Relaxed structures from a DFT study of CH3CH2CH adsorbed on N-terminated ε-TaN(10-11)

They can include metastable forms and reference structures, such as a clean host or a free molecule. Learned potentials proposed many of the starting structures, and made any amorphous part.

A slab (C3H6N48Ta48), relaxed in rev-vdW-DF2 with the first 56 atoms held:
105
Lattice="10.7408 0 0 0 10.4199 0 0 0 27.5" pbc="T T F"
N 3.712 1.023 6
N 9.083 3.628 6
N 3.712 6.233 6
N 9.083 8.838 6
Ta 5.541 0 6.553
Ta 0.17 2.605 6.553
Ta 5.541 5.21 6.553
Ta 0.17 7.815 6.553
Ta 2.224 0 6.961
N 7.594 0.559 6.961
Ta 7.594 2.605 6.961
N 2.224 3.164 6.961
Ta 2.224 5.21 6.961
N 7.594 5.769 6.961
Ta 7.594 7.815 6.961
N 2.224 8.374 6.961
Ta 9.648 0 7.369
Ta 4.277 2.605 7.369
Ta 9.648 5.21 7.369
Ta 4.277 7.815 7.369
N 0.735 1.023 7.922
N 6.106 3.628 7.922
N 0.735 6.233 7.922
N 6.106 8.838 7.922
N 5.292 1.023 8.447
N 10.662 3.628 8.447
N 5.292 6.233 8.447
N 10.662 8.838 8.447
Ta 7.12 0 9
Ta 1.75 2.605 9
Ta 7.12 5.21 9
Ta 1.75 7.815 9
Ta 3.803 0 9.408
N 9.174 0.559 9.408
Ta 9.174 2.605 9.408
N 3.803 3.164 9.408
Ta 3.803 5.21 9.408
N 9.174 5.769 9.408
Ta 9.174 7.815 9.408
N 3.803 8.374 9.408
Ta 0.486 0 9.816
Ta 5.857 2.605 9.816
Ta 0.486 5.21 9.816
Ta 5.857 7.815 9.816
N 2.315 1.023 10.369
N 7.685 3.628 10.369
N 2.315 6.233 10.369
N 7.685 8.838 10.369
N 6.872 1.023 10.894
N 1.501 3.628 10.894
N 6.872 6.233 10.894
N 1.501 8.838 10.894
Ta 8.7 0 11.447
Ta 3.33 2.605 11.447
Ta 8.7 5.21 11.447
Ta 3.33 7.815 11.447
Ta 0.015 2.596 11.845
N 0.013 0.556 11.857
N 5.382 3.147 11.86
Ta 5.395 5.191 11.851
N 0.013 5.773 11.863
Ta 0.015 7.812 11.86
N 5.378 8.366 11.86
Ta 5.387 10.409 11.852
Ta 2.07 0.008 12.256
Ta 7.436 2.604 12.264
Ta 2.068 5.212 12.272
Ta 7.425 7.811 12.283
N 3.895 1.02 12.796
N 9.275 3.631 12.795
N 3.915 6.228 12.794
N 9.272 8.84 12.807
N 8.411 1.006 13.327
N 3.047 3.602 13.32
N 8.413 6.208 13.346
N 3.047 8.814 13.292
Ta 10.348 0.017 13.941
Ta 4.971 2.579 13.934
Ta 10.353 5.245 13.94
Ta 4.955 7.8 13.925
N 1.603 0.607 14.284
Ta 1.49 2.618 14.262
N 6.999 3.179 14.32
Ta 6.868 5.189 14.27
N 1.655 5.819 14.349
N 6.988 8.403 14.343
Ta 6.864 10.416 14.262
Ta 1.573 7.836 14.377
Ta 9.096 2.641 14.592
Ta 3.74 5.188 14.587
Ta 9.12 7.857 14.609
Ta 3.625 10.373 14.656
N 5.361 0.922 15.137
N 0.002 3.584 15.159
N 5.364 6.157 15.166
N 0.003 8.816 15.19
C 3.349 8.652 15.912
H 3.704 7.721 16.374
H 3.08 0.355 16.641
C 3.197 9.697 17.029
H 2.201 9.579 17.492
H 5.288 9.884 17.588
C 4.314 9.713 18.068
H 4.35 8.745 18.588
H 4.156 0.082 18.818

A slab (C3H6N48Ta48), relaxed in rev-vdW-DF2 with the first 56 atoms held:
105
Lattice="10.7408 0 0 0 10.4199 0 0 0 27.5" pbc="T T F"
N 3.712 1.023 6
N 9.083 3.628 6
N 3.712 6.233 6
N 9.083 8.838 6
Ta 5.541 0 6.553
Ta 0.17 2.605 6.553
Ta 5.541 5.21 6.553
Ta 0.17 7.815 6.553
Ta 2.224 0 6.961
N 7.594 0.559 6.961
Ta 7.594 2.605 6.961
N 2.224 3.164 6.961
Ta 2.224 5.21 6.961
N 7.594 5.769 6.961
Ta 7.594 7.815 6.961
N 2.224 8.374 6.961
Ta 9.648 0 7.369
Ta 4.277 2.605 7.369
Ta 9.648 5.21 7.369
Ta 4.277 7.815 7.369
N 0.735 1.023 7.922
N 6.106 3.628 7.922
N 0.735 6.233 7.922
N 6.106 8.838 7.922
N 5.292 1.023 8.447
N 10.662 3.628 8.447
N 5.292 6.233 8.447
N 10.662 8.838 8.447
Ta 7.12 0 9
Ta 1.75 2.605 9
Ta 7.12 5.21 9
Ta 1.75 7.815 9
Ta 3.803 0 9.408
N 9.174 0.559 9.408
Ta 9.174 2.605 9.408
N 3.803 3.164 9.408
Ta 3.803 5.21 9.408
N 9.174 5.769 9.408
Ta 9.174 7.815 9.408
N 3.803 8.374 9.408
Ta 0.486 0 9.816
Ta 5.857 2.605 9.816
Ta 0.486 5.21 9.816
Ta 5.857 7.815 9.816
N 2.315 1.023 10.369
N 7.685 3.628 10.369
N 2.315 6.233 10.369
N 7.685 8.838 10.369
N 6.872 1.023 10.894
N 1.501 3.628 10.894
N 6.872 6.233 10.894
N 1.501 8.838 10.894
Ta 8.7 0 11.447
Ta 3.33 2.605 11.447
Ta 8.7 5.21 11.447
Ta 3.33 7.815 11.447
Ta 5.386 10.411 11.845
N 0.011 0.542 11.86
Ta 0.024 2.585 11.85
N 5.383 3.168 11.863
Ta 5.387 5.207 11.861
N 0.006 5.76 11.861
Ta 0.017 7.803 11.853
N 5.384 8.371 11.857
Ta 2.067 0 12.264
Ta 7.438 2.607 12.272
Ta 2.053 5.206 12.282
Ta 7.44 7.823 12.257
N 3.906 1.026 12.795
N 9.285 3.622 12.795
N 3.901 6.234 12.806
N 9.264 8.835 12.796
N 8.417 0.997 13.321
N 3.043 3.603 13.345
N 8.416 6.209 13.295
N 3.041 8.822 13.326
Ta 4.982 2.639 13.94
Ta 10.322 5.196 13.928
Ta 4.976 7.832 13.939
Ta 10.344 10.394 13.933
Ta 6.861 0.012 14.264
N 1.63 0.575 14.318
Ta 1.496 2.585 14.269
N 7.024 3.214 14.349
N 1.615 5.796 14.344
Ta 1.497 7.81 14.261
N 6.974 8.421 14.29
Ta 6.94 5.231 14.374
Ta 3.727 0.036 14.592
Ta 9.109 2.581 14.587
Ta 3.746 5.251 14.607
Ta 8.999 7.769 14.655
N -0.001 8.739 15.133
N 5.373 0.98 15.159
N 10.734 3.55 15.167
N 5.368 6.211 15.185
C 8.789 6.058 15.913
H 9.116 5.113 16.366
H 8.582 8.182 16.664
C 8.681 7.1 17.041
H 6.53 6.941 17.323
H 9.609 7.144 17.636
C 7.447 6.916 17.928
H 7.498 5.941 18.433
H 7.395 7.701 18.697

A slab (C3H6N48Ta48), relaxed in rev-vdW-DF2 with the first 56 atoms held:
105
Lattice="10.7408 0 0 0 10.4199 0 0 0 27.5" pbc="T T F"
N 3.712 1.023 6
N 9.083 3.628 6
N 3.712 6.233 6
N 9.083 8.838 6
Ta 5.541 0 6.553
Ta 0.17 2.605 6.553
Ta 5.541 5.21 6.553
Ta 0.17 7.815 6.553
Ta 2.224 0 6.961
N 7.594 0.559 6.961
Ta 7.594 2.605 6.961
N 2.224 3.164 6.961
Ta 2.224 5.21 6.961
N 7.594 5.769 6.961
Ta 7.594 7.815 6.961
N 2.224 8.374 6.961
Ta 9.648 0 7.369
Ta 4.277 2.605 7.369
Ta 9.648 5.21 7.369
Ta 4.277 7.815 7.369
N 0.735 1.023 7.922
N 6.106 3.628 7.922
N 0.735 6.233 7.922
N 6.106 8.838 7.922
N 5.292 1.023 8.447
N 10.662 3.628 8.447
N 5.292 6.233 8.447
N 10.662 8.838 8.447
Ta 7.12 0 9
Ta 1.75 2.605 9
Ta 7.12 5.21 9
Ta 1.75 7.815 9
Ta 3.803 0 9.408
N 9.174 0.559 9.408
Ta 9.174 2.605 9.408
N 3.803 3.164 9.408
Ta 3.803 5.21 9.408
N 9.174 5.769 9.408
Ta 9.174 7.815 9.408
N 3.803 8.374 9.408
Ta 0.486 0 9.816
Ta 5.857 2.605 9.816
Ta 0.486 5.21 9.816
Ta 5.857 7.815 9.816
N 2.315 1.023 10.369
N 7.685 3.628 10.369
N 2.315 6.233 10.369
N 7.685 8.838 10.369
N 6.872 1.023 10.894
N 1.501 3.628 10.894
N 6.872 6.233 10.894
N 1.501 8.838 10.894
Ta 8.7 0 11.447
Ta 3.33 2.605 11.447
Ta 8.7 5.21 11.447
Ta 3.33 7.815 11.447
Ta 0.018 7.803 11.846
N 5.384 8.364 11.849
Ta 5.391 10.403 11.847
N 0.008 0.551 11.855
Ta 0.019 2.594 11.859
N 5.37 3.158 11.861
Ta 5.385 5.199 11.862
N 0.019 5.762 11.864
Ta 7.42 2.601 12.273
Ta 2.08 5.216 12.277
Ta 7.438 7.813 12.26
Ta 2.066 10.418 12.267
N 3.91 1.018 12.802
N 9.265 3.629 12.802
N 3.893 6.251 12.769
N 9.274 8.835 12.792
N 8.415 1 13.34
N 8.416 6.213 13.326
N 3.042 8.813 13.316
N 3.041 3.583 13.4
Ta 10.346 0.017 13.937
Ta 10.359 5.242 13.938
Ta 4.974 7.804 13.912
Ta 4.97 2.583 13.954
N 1.641 0.577 14.331
Ta 1.442 2.58 14.265
N 6.99 3.193 14.332
Ta 6.875 5.213 14.257
N 1.625 5.832 14.313
Ta 1.49 7.832 14.269
N 7.005 8.387 14.311
Ta 6.869 10.392 14.258
Ta 9.091 2.64 14.594
Ta 9.097 7.844 14.594
Ta 3.742 10.387 14.589
Ta 3.683 5.205 14.683
N 5.39 6.182 15.125
N 5.376 0.918 15.161
N 10.718 3.596 15.164
N 10.732 8.799 15.163
H 3.448 2.748 15.987
C 4.153 3.626 15.968
H 5.812 4.347 17.134
C 5.03 3.57 17.209
H 5.553 2.597 17.276
C 4.224 3.8 18.492
H 3.742 4.789 18.477
H 3.429 3.044 18.596
H 4.867 3.738 19.383

A slab (C3H6N48Ta48), relaxed in rev-vdW-DF2 with the first 56 atoms held:
105
Lattice="10.7408 0 0 0 10.4199 0 0 0 27.5" pbc="T T F"
N 3.712 1.023 6
N 9.083 3.628 6
N 3.712 6.233 6
N 9.083 8.838 6
Ta 5.541 0 6.553
Ta 0.17 2.605 6.553
Ta 5.541 5.21 6.553
Ta 0.17 7.815 6.553
Ta 2.224 0 6.961
N 7.594 0.559 6.961
Ta 7.594 2.605 6.961
N 2.224 3.164 6.961
Ta 2.224 5.21 6.961
N 7.594 5.769 6.961
Ta 7.594 7.815 6.961
N 2.224 8.374 6.961
Ta 9.648 0 7.369
Ta 4.277 2.605 7.369
Ta 9.648 5.21 7.369
Ta 4.277 7.815 7.369
N 0.735 1.023 7.922
N 6.106 3.628 7.922
N 0.735 6.233 7.922
N 6.106 8.838 7.922
N 5.292 1.023 8.447
N 10.662 3.628 8.447
N 5.292 6.233 8.447
N 10.662 8.838 8.447
Ta 7.12 0 9
Ta 1.75 2.605 9
Ta 7.12 5.21 9
Ta 1.75 7.815 9
Ta 3.803 0 9.408
N 9.174 0.559 9.408
Ta 9.174 2.605 9.408
N 3.803 3.164 9.408
Ta 3.803 5.21 9.408
N 9.174 5.769 9.408
Ta 9.174 7.815 9.408
N 3.803 8.374 9.408
Ta 0.486 0 9.816
Ta 5.857 2.605 9.816
Ta 0.486 5.21 9.816
Ta 5.857 7.815 9.816
N 2.315 1.023 10.369
N 7.685 3.628 10.369
N 2.315 6.233 10.369
N 7.685 8.838 10.369
N 6.872 1.023 10.894
N 1.501 3.628 10.894
N 6.872 6.233 10.894
N 1.501 8.838 10.894
Ta 8.7 0 11.447
Ta 3.33 2.605 11.447
Ta 8.7 5.21 11.447
Ta 3.33 7.815 11.447
Ta 0.015 7.807 11.846
Ta 5.397 10.396 11.847
N 0.013 0.562 11.862
Ta 0.018 2.6 11.86
N 5.376 3.156 11.86
Ta 5.385 5.2 11.859
N 0.013 5.767 11.856
N 5.382 8.355 11.861
Ta 2.067 -0.001 12.272
Ta 7.427 2.604 12.282
Ta 2.069 5.222 12.257
Ta 7.436 7.811 12.264
N 3.918 1.012 12.794
N 9.277 3.631 12.807
N 3.888 6.236 12.797
N 9.272 8.841 12.796
N 8.413 1.001 13.341
N 3.05 3.606 13.278
N 8.413 6.213 13.331
N 3.049 8.815 13.333
Ta 10.347 0.038 13.939
Ta 4.945 2.583 13.935
Ta 10.357 5.227 13.944
Ta 4.973 7.782 13.934
N 1.649 0.608 14.338
N 6.991 3.199 14.341
Ta 6.863 5.207 14.27
N 1.613 5.822 14.291
Ta 1.484 7.829 14.263
N 6.994 8.377 14.319
Ta 6.874 10.392 14.262
Ta 1.583 2.632 14.368
Ta 3.726 0.001 14.598
Ta 9.128 2.647 14.608
Ta 3.642 5.129 14.647
Ta 9.092 7.851 14.592
N 5.385 0.946 15.147
N 5.352 6.123 15.146
N 0.003 3.607 15.188
N 10.737 8.8 15.157
C 3.318 3.397 15.892
H 3.35 4.428 16.465
H 3.272 1.404 16.787
C 3.363 2.468 17.1
H 5.516 2.358 17.352
H 2.469 2.651 17.726
C 4.629 2.619 17.947
H 4.737 3.659 18.292
H 4.593 1.964 18.83

A slab (C3H6N48Ta48), relaxed in rev-vdW-DF2 with the first 56 atoms held:
105
Lattice="10.7408 0 0 0 10.4199 0 0 0 27.5" pbc="T T F"
N 3.712 1.023 6
N 9.083 3.628 6
N 3.712 6.233 6
N 9.083 8.838 6
Ta 5.541 0 6.553
Ta 0.17 2.605 6.553
Ta 5.541 5.21 6.553
Ta 0.17 7.815 6.553
Ta 2.224 0 6.961
N 7.594 0.559 6.961
Ta 7.594 2.605 6.961
N 2.224 3.164 6.961
Ta 2.224 5.21 6.961
N 7.594 5.769 6.961
Ta 7.594 7.815 6.961
N 2.224 8.374 6.961
Ta 9.648 0 7.369
Ta 4.277 2.605 7.369
Ta 9.648 5.21 7.369
Ta 4.277 7.815 7.369
N 0.735 1.023 7.922
N 6.106 3.628 7.922
N 0.735 6.233 7.922
N 6.106 8.838 7.922
N 5.292 1.023 8.447
N 10.662 3.628 8.447
N 5.292 6.233 8.447
N 10.662 8.838 8.447
Ta 7.12 0 9
Ta 1.75 2.605 9
Ta 7.12 5.21 9
Ta 1.75 7.815 9
Ta 3.803 0 9.408
N 9.174 0.559 9.408
Ta 9.174 2.605 9.408
N 3.803 3.164 9.408
Ta 3.803 5.21 9.408
N 9.174 5.769 9.408
Ta 9.174 7.815 9.408
N 3.803 8.374 9.408
Ta 0.486 0 9.816
Ta 5.857 2.605 9.816
Ta 0.486 5.21 9.816
Ta 5.857 7.815 9.816
N 2.315 1.023 10.369
N 7.685 3.628 10.369
N 2.315 6.233 10.369
N 7.685 8.838 10.369
N 6.872 1.023 10.894
N 1.501 3.628 10.894
N 6.872 6.233 10.894
N 1.501 8.838 10.894
Ta 8.7 0 11.447
Ta 3.33 2.605 11.447
Ta 8.7 5.21 11.447
Ta 3.33 7.815 11.447
Ta 0.018 7.802 11.846
N 5.384 8.364 11.849
Ta 5.391 10.403 11.847
N 0.008 0.55 11.855
Ta 0.019 2.594 11.859
N 5.37 3.158 11.861
Ta 5.385 5.198 11.862
N 0.019 5.762 11.864
Ta 7.42 2.601 12.273
Ta 2.08 5.216 12.277
Ta 7.438 7.813 12.26
Ta 2.066 10.418 12.267
N 3.91 1.018 12.802
N 9.265 3.629 12.802
N 3.893 6.251 12.769
N 9.274 8.835 12.792
N 8.415 1 13.34
N 8.416 6.213 13.326
N 3.042 8.813 13.316
N 3.041 3.583 13.4
Ta 10.346 0.017 13.937
Ta 10.359 5.242 13.938
Ta 4.974 7.803 13.912
Ta 4.97 2.583 13.954
N 1.641 0.577 14.33
Ta 1.442 2.58 14.265
N 6.991 3.192 14.332
Ta 6.876 5.213 14.257
N 1.626 5.831 14.313
Ta 1.49 7.832 14.269
N 7.005 8.387 14.311
Ta 6.869 10.392 14.258
Ta 9.091 2.64 14.594
Ta 9.097 7.844 14.594
Ta 3.742 10.387 14.589
Ta 3.684 5.205 14.683
N 5.39 6.182 15.125
N 5.376 0.918 15.161
N 10.718 3.596 15.163
N 10.732 8.798 15.163
H 3.447 2.752 15.992
C 4.156 3.626 15.968
H 5.827 4.339 17.122
C 5.038 3.57 17.205
H 5.553 2.593 17.277
C 4.242 3.817 18.491
H 3.772 4.812 18.473
H 3.438 3.073 18.604
H 4.889 3.753 19.379
